Relaxed structures from a DFT study of gaseous ZnMe; name: methylzinc

They can include metastable forms and fragments. An ion may have rearranged or come apart. Learned potentials proposed many of the starting structures.

The neutral form of ZnMe (1 C, 3 H and 1 Zn atoms, doublet), relaxed in ωB97X-D3(BJ):
5
pbc="F F F"
Zn 0.526 -1.066 1.394
C -0.053 0.108 -0.142
H -1.032 0.54 0.081
H -0.117 -0.491 -1.053
H 0.677 0.909 -0.281

The cation of ZnMe (1 C, 3 H and 1 Zn atoms, charge +1, singlet), relaxed in ωB97X-D3(BJ):
5
pbc="F F F"
Zn 0.505 -1.02 1.329
C -0.063 0.127 -0.166
H -1.038 0.519 0.121
H -0.104 -0.526 -1.036
H 0.7 0.899 -0.247

The anion of ZnMe (1 C, 3 H and 1 Zn atoms, charge -1, singlet), relaxed in ωB97X-D3(BJ):
5
pbc="F F F"
Zn 0.561 -1.131 1.473
C -0.055 0.11 -0.144
H -1.041 0.557 0.055
H -0.127 -0.467 -1.079
H 0.662 0.93 -0.306
